Relaxed surfaces of OsBeGe (Fdd2)

Miller indices refer to the conventional cell with roughly a = 8.3 Å, b = 4.5 Å, c = 7.9 Å. A slab's termination, or an adsorbate's site, needn't be the most stable one. Unless it was free, the lattice is the bulk crystal's, which may come from another functional.

A (100) slab (8 Be, 8 Ge and 8 Os atoms), relaxed in r2SCAN:
24
Lattice="4.4901 0 0 -2.2451 3.944 0 0 0 28.856" pbc="T T F"
Ge 3.329 0.68 7.021
Be -1.036 3.378 7.209
Os 1.071 1.972 7.276
Be -0.052 1.397 9.207
Ge 2.264 2.772 9.233
Os 2.267 0.019 9.289
Ge 1.12 0.804 11.319
Os -1.12 1.985 11.333
Be 1.135 3.384 11.326
Os 0.002 0.015 13.395
Be 2.244 1.422 13.39
Ge 0.002 2.776 13.394
Ge 3.37 0.804 15.462
Os 1.125 1.987 15.461
Be -1.124 3.394 15.466
Os 2.247 0.013 17.523
Be 0.013 1.413 17.53
Ge 2.242 2.776 17.537
Ge 1.141 0.8 19.623
Os -1.101 1.991 19.567
Be 1.07 3.369 19.649
Os 4.439 0 21.58
Be 2.331 1.406 21.647
Ge -0.038 2.652 21.835

A (001) slab (8 Be, 8 Ge and 8 Os atoms), relaxed in r2SCAN with the first 10 atoms held:
24
Lattice="4.4901 0 0 -2.2451 4.136 0 0 0 29.533" pbc="T T F"
Os 2.245 0 11.698
Ge -1.123 2.068 12.483
Be 0 0 13.106
Os 1.123 2.068 13.67
Ge 2.245 0 14.455
Be -1.123 2.068 15.078
Os 0 0 15.642
Ge 1.123 2.068 16.427
Be 2.245 0 17.05
Os -1.123 2.068 17.614
Ge -1.123 2.068 7.258
Os 0 0 7.955
Be 1.123 2.068 8.752
Be 2.245 0 9.046
Os -1.123 2.068 9.787
Ge 0 0 10.452
Be 1.123 2.068 11.128
Ge 0 0 18.376
Be 1.123 2.068 19.077
Os 2.245 0 19.573
Ge -1.123 2.068 20.504
Be 0 0 20.855
Os 1.123 2.068 21.508
Ge 2.245 0 22.306

A (111) slab (16 Be, 16 Ge and 16 Os atoms), relaxed in r2SCAN with the first 20 atoms held:
48
Lattice="5.715 0 0 -0.2715 7.2628 0 0 0 28.4968" pbc="T T F"
Be 4.743 0.587 11.88
Be 1.75 4.218 11.88
Os 2.858 2.082 12.133
Os -0.136 5.713 12.133
Os 0 2.776 13.015
Os 2.722 6.407 13.015
Ge 0.955 0.514 13.366
Ge 3.677 4.145 13.366
Ge 3.812 1.208 14.248
Ge 0.819 4.839 14.248
Be 1.886 2.669 14.527
Be 4.608 6.3 14.527
Be 4.743 3.363 15.409
Be 1.75 6.994 15.409
Os 0.136 1.227 15.662
Os 2.858 4.858 15.662
Os 2.993 1.92 16.544
Os 0 5.552 16.544
Ge 0.955 3.29 16.895
Ge 3.677 6.921 16.895
Ge 3.676 3.049 7.06
Be 1.557 3.53 7.513
Be 4.471 0.76 7.753
Be 1.514 1.313 8.26
Be 4.363 5.098 8.449
Os 5.504 2.867 8.617
Os 2.544 6.678 8.754
Os 2.728 3.682 9.538
Os 5.442 7.249 9.496
Ge 0.694 5.023 9.649
Ge 3.615 1.419 9.845
Ge 0.817 2.058 10.729
Ge 3.56 5.702 10.746
Be 4.66 3.552 10.971
Be 1.608 7.144 11.015
Ge 1.098 0.321 17.765
Ge 3.842 3.988 17.752
Be 4.893 1.81 18.032
Be 1.866 5.428 18.061
Be 2.053 2.486 18.932
Os 3.144 0.292 19.176
Os 0.122 4.017 19.182
Be 4.744 6.14 19.24
Os 0.308 1.079 19.961
Os 2.95 4.608 19.986
Ge 4.054 2.428 20.34
Ge 1.099 6.168 20.407
Ge 1.303 3.025 21.195

A (113) slab (10 Be, 10 Ge and 10 Os atoms), relaxed in r2SCAN with the first 10 atoms held:
30
Lattice="4.706 0 0 1.493 7.1129 0 0 0 23.7859" pbc="T T F"
Ge 4.917 2.849 10.032
Be 3.846 5.239 10.003
Be 1.493 4.145 11.644
Os 5.128 6.568 11.566
Ge 2.564 1.755 11.673
Os 3.846 3.833 12.113
Be 4.917 1.41 12.191
Ge 2.775 6.133 12.22
Be 2.564 0.316 13.832
Os 1.493 2.739 13.754
Ge 3.825 2.309 7.261
Be 2.462 4.631 7.41
Os 6.102 7.107 7.449
Ge 3.744 6.601 7.561
Be 1.335 1.868 7.939
Os 4.866 4.429 7.87
Be 3.583 0.834 9.376
Os 2.556 3.26 9.374
Ge 1.518 5.598 9.535
Os 1.291 0.549 9.955
Ge 5.139 5.044 13.862
Os 0.217 0.02 14.332
Ge 3.861 2.325 14.374
Be 2.751 4.696 14.385
Os 4.072 5.997 15.914
Be 5.092 3.663 16.02
Ge 1.504 1.232 16.18
Be 3.769 0.907 16.307
Os 2.781 3.315 16.324
Ge 1.707 5.565 16.662
